Relaxed point defects in Cu2HgSiS4 (Pmn21)

Each is one defect in a periodic cell, named by the atoms that it adds and removes. Nearby atoms may have rearranged, and its site needn't be the most stable one. Unless it was free, the lattice is the bulk crystal's, which may come from another functional.

Nb in place of one Cu atom (Cu15Hg8NbS32Si8, charge +1, atomic moments summing to 2.3 μB), loosely relaxed in r2SCAN:
64
Lattice="7.6095 6.4474 -6.2665 7.6095 -6.4474 -6.2665 -7.6095 6.4474 -6.2665" pbc="T T T"
Cu 5.762 5.372 -15.703
Si 3.811 8.517 -15.649
S 3.868 4.197 -15.26
S 5.494 7.485 -14.817
S 7.627 4.613 -14.651
Hg 3.378 3.951 -12.709
Cu 5.865 1.115 -12.616
Cu 1.914 7.62 -12.568
Cu 9.531 1.126 -12.541
Cu 13.329 1.125 -12.538
Nb 1.948 1.286 -12.491
Si 7.541 4.415 -12.512
Cu 5.711 7.47 -12.526
S 7.664 2.327 -11.99
S 0.026 8.791 -11.978
S -0.13 2.453 -11.915
S 5.766 5.3 -11.777
S 1.584 5.562 -11.617
S 11.426 1.879 -11.519
S 3.822 8.294 -11.507
S 4.07 1.64 -11.341
Hg 7.632 2.297 -9.462
Cu 5.696 5.318 -9.499
Cu 1.949 -1.144 -9.39
Cu 5.745 -1.106 -9.396
Cu 9.559 -1.078 -9.433
Cu 1.925 5.33 -9.381
Cu -1.921 5.353 -9.401
Si 3.8 8.499 -9.369
Hg 0.037 8.731 -9.439
Si 3.88 2.011 -9.253
Hg 0.003 2.242 -9.277
S 3.847 -2.315 -8.856
S 3.818 4.116 -8.872
S -3.805 4.152 -8.847
S 9.729 1.053 -8.569
S 5.485 7.445 -8.556
S -2.1 7.51 -8.591
S 2.135 1.002 -8.534
S 5.584 1.022 -8.469
S 2.118 7.48 -8.545
S 7.66 -1.798 -8.36
S -0.001 4.617 -8.384
S 7.598 4.635 -8.397
Hg 3.704 -2.224 -6.315
Cu 1.873 1.111 -6.268
Hg -3.643 4.123 -6.324
Hg 3.81 4.213 -6.331
Si 7.581 4.401 -6.275
Si 7.542 -1.878 -6.219
Cu 5.749 1.171 -6.225
Si 0.032 4.392 -6.249
S -0.004 2.303 -5.731
S 1.629 -1.007 -5.409
S 5.812 -0.977 -5.411
S -5.9 5.361 -5.411
S -1.639 5.422 -5.409
S 1.714 5.424 -5.44
S 5.919 5.446 -5.445
S 3.797 1.86 -5.295
Cu 1.917 -1.119 -3.152
Si 3.857 2.131 -3.184
Hg -0.212 2.382 -3.224
S 2.109 1.079 -2.414

Nb in place of one Cu atom (Cu15Hg8NbS32Si8, charge +3, atomic moments summing to 0.8 μB), loosely relaxed in r2SCAN:
64
Lattice="7.6095 6.4474 -6.2665 7.6095 -6.4474 -6.2665 -7.6095 6.4474 -6.2665" pbc="T T T"
Cu 5.69 5.304 -15.683
S 3.796 4.125 -15.155
S 5.443 7.437 -14.819
S 7.602 4.619 -14.648
Hg 3.844 4.436 -12.664
Cu 5.739 1.157 -12.574
Cu 13.349 1.064 -12.489
Cu 9.508 1.158 -12.547
Si 7.61 4.415 -12.513
Cu 1.859 7.557 -12.549
Cu 5.713 7.603 -12.544
Nb 1.865 1.037 -12.447
S 7.613 2.332 -11.989
S -0.033 8.712 -11.984
S -0.069 2.356 -11.927
S 1.701 5.413 -11.677
S 5.927 5.45 -11.671
S 3.872 1.906 -11.508
S 11.431 1.865 -11.535
S 3.764 8.235 -11.488
Hg 7.637 2.263 -9.46
Cu 1.924 -1.123 -9.409
Cu 5.722 -1.135 -9.399
Cu 9.556 -1.072 -9.443
Si 11.39 2.057 -9.401
Cu -1.917 5.326 -9.421
Cu 1.921 5.336 -9.401
Cu 5.682 5.335 -9.411
Si -3.754 8.503 -9.387
Si 3.764 8.491 -9.352
Hg 0.017 8.734 -9.44
Si 3.828 2.056 -9.293
Hg -0.077 2.23 -9.18
S 3.82 -2.314 -8.871
S -3.812 4.14 -8.86
S 3.806 4.135 -8.86
S 2.109 1.018 -8.57
S 5.521 1.017 -8.56
S 9.711 1.041 -8.561
S -2.097 7.468 -8.566
S 2.078 7.471 -8.551
S 5.456 7.453 -8.511
S 7.665 -1.822 -8.399
S 0.006 4.621 -8.397
S 7.578 4.591 -8.377
Hg -3.412 3.954 -6.397
Hg 3.754 -2.253 -6.335
Si 7.6 -1.956 -6.276
Cu 1.881 1.116 -6.276
Cu 5.686 1.09 -6.289
Hg 3.761 4.167 -6.311
Si 7.53 4.317 -6.268
Si 0.047 4.45 -6.252
S 0.019 2.35 -5.743
S 1.692 -1.01 -5.411
S 5.898 -1.035 -5.427
S -5.862 5.219 -5.429
S 5.901 5.38 -5.416
S -1.65 5.468 -5.404
S 1.732 5.458 -5.441
S 3.79 1.828 -5.237
Hg -0.346 2.399 -3.28
Cu 1.883 -1.13 -3.133
S 2.051 1.053 -2.31
